Relaxed surfaces of W3Te4Se2 (C2/c)

Miller indices refer to the conventional cell with roughly a = 10.4 Å, b = 6.0 Å, c = 14.1 Å, beta = 90.1°. A slab's termination, or an adsorbate's site, needn't be the most stable one. Unless it was free, the lattice is the bulk crystal's, which may come from another functional.

A (001) slab (4 Se, 8 Te and 6 W atoms), relaxed in r2SCAN+rVV10:
18
Lattice="5.9841 0 0 2.9886 5.1843 0 0 0 25.5396" pbc="T T F"
Te 6.946 5.092 7.36
Te 3.951 3.364 7.485
Se 0.961 1.639 7.65
W 4.993 5.164 9.248
W 4.989 1.565 9.254
W 7.859 3.368 9.257
Se 6.94 5.095 10.866
Te 3.956 3.37 11.022
Te 0.962 1.629 11.141
Te 7.838 3.456 14.398
Te 4.845 1.715 14.517
Se 4.849 5.174 14.673
W 6.926 1.717 16.283
W 3.811 3.52 16.285
W 6.796 5.106 16.292
Se 7.84 3.446 17.89
Te 4.85 1.721 18.054
Te 4.843 5.177 18.179
